Relaxed surfaces of CaY7Si8Te24 (R3)

Miller indices refer to the conventional cell with roughly a = 14.6 Å, c = 21.3 Å. A slab's termination, or an adsorbate's site, needn't be the most stable one. Unless it was free, the lattice is the bulk crystal's, which may come from another functional.

A (0001) slab (1 Ca, 8 Si, 24 Te and 7 Y atoms), relaxed in RPBE with the first 8 atoms held:
40
Lattice="14.5867 0 0 -7.2933 12.6325 0 0 0 19.2517" pbc="T T F"
Ca 0 0 9.612
Y 0.006 4.181 9.638
Y 7.293 4.211 9.637
Y -3.645 6.318 9.624
Y 3.644 6.317 9.624
Y -3.676 10.537 9.638
Y 3.67 10.548 9.638
Y 0.001 12.63 9.624
Te 1.249 2.188 7.581
Te -6.023 10.457 7.581
Te 4.774 12.62 7.581
Te 4.842 0.019 7.657
Te 8.511 2.115 7.658
Te 4.869 4.204 7.658
Te 12.149 4.183 7.657
Te 1.196 6.321 7.651
Te 8.5 6.314 7.658
Te -2.417 8.436 7.651
Te 4.889 8.43 7.657
Te 1.221 10.508 7.651
Si 3.621 2.12 8.463
Si 10.94 2.076 8.463
Si 0 8.422 8.467
Si 7.319 8.437 8.463
Si 3.647 2.074 10.795
Si 10.967 2.121 10.795
Si 0 8.422 10.793
Si 7.266 8.437 10.795
Te 9.736 0.028 11.607
Te 6.076 2.103 11.603
Te 2.45 4.186 11.607
Te 9.727 4.21 11.603
Te -1.203 6.324 11.607
Te 6.077 6.319 11.603
Te 2.418 8.429 11.607
Te 9.694 8.417 11.607
Te -1.215 10.512 11.607
Te -1.245 2.173 11.672
Te 6.034 10.468 11.672
Te -4.789 12.624 11.672

A (0001) slab with CO added as an adsorbate (1 C, 1 Ca, 1 O, 8 Si, 24 Te and 7 Y atoms), relaxed in RPBE with the first 24 atoms held:
42
Lattice="14.5867 0 0 -7.2933 12.6325 0 0 0 19.2517" pbc="T T F"
Te -1.245 2.173 6.33
Te 6.034 10.468 6.33
Te -4.789 12.624 6.33
Te 9.736 0.028 6.394
Te 6.076 2.103 6.398
Te 2.45 4.186 6.394
Te 9.727 4.21 6.398
Te -1.203 6.324 6.394
Te 6.077 6.319 6.398
Te 2.418 8.429 6.394
Te 9.694 8.417 6.394
Te -1.215 10.512 6.394
Si 3.647 2.074 7.206
Si 10.967 2.121 7.206
Si 0 8.422 7.209
Si 7.266 8.437 7.206
Ca 0 0 8.39
Y 0.006 4.181 8.364
Y 7.293 4.211 8.365
Y -3.645 6.318 8.378
Y 3.644 6.317 8.378
Y -3.676 10.537 8.364
Y 3.67 10.548 8.364
Y 0.001 12.63 8.378
Si 3.623 2.119 9.54
Si 10.941 2.079 9.54
Si -0.001 8.421 9.535
Si 7.315 8.436 9.539
Te 4.843 0.017 10.348
Te 8.511 2.116 10.345
Te 4.87 4.204 10.345
Te 12.15 4.187 10.349
Te 8.499 6.313 10.345
Te 4.885 8.429 10.349
Te 1.251 2.187 10.421
Te 1.196 6.32 10.352
Te -2.419 8.436 10.352
Te -6.025 10.455 10.421
Te 1.222 10.508 10.35
Te 4.773 12.622 10.421
C -0.812 10.938 14.695
O -0.858 12.054 14.924

A (0001) slab with CO2H added as an adsorbate (1 C, 1 Ca, 1 H, 2 O, 8 Si, 24 Te and 7 Y atoms), relaxed in RPBE with the first 24 atoms held:
44
Lattice="14.5867 0 0 -7.2933 12.6325 0 0 0 19.2517" pbc="T T F"
Te -1.245 2.173 6.33
Te 6.034 10.468 6.33
Te -4.789 12.624 6.33
Te 9.736 0.028 6.394
Te 6.076 2.103 6.398
Te 2.45 4.186 6.394
Te 9.727 4.21 6.398
Te -1.203 6.324 6.394
Te 6.077 6.319 6.398
Te 2.418 8.429 6.394
Te 9.694 8.417 6.394
Te -1.215 10.512 6.394
Si 3.647 2.074 7.206
Si 10.967 2.121 7.206
Si 0 8.422 7.209
Si 7.266 8.437 7.206
Ca 0 0 8.39
Y 0.006 4.181 8.364
Y 7.293 4.211 8.365
Y -3.645 6.318 8.378
Y 3.644 6.317 8.378
Y -3.676 10.537 8.364
Y 3.67 10.548 8.364
Y 0.001 12.63 8.378
Si 3.588 2.132 9.541
Si 10.935 2.075 9.538
Si 0.013 8.429 9.533
Si 7.182 8.2 9.552
Te 8.507 2.109 10.339
Te 4.859 4.192 10.341
Te 12.132 4.184 10.344
Te 1.188 6.327 10.346
Te -2.416 8.434 10.333
Te 8.454 10.358 10.316
Te 1.223 10.509 10.349
Te 4.787 0.009 10.362
Te 1.226 2.159 10.422
Te 8.51 6.244 10.414
Te 4.823 8.393 10.411
Te 4.776 12.617 10.406
H -4.194 11.43 12.171
C -5.638 10.195 12.554
O -4.634 10.978 12.934
O 8.3 9.475 13.248
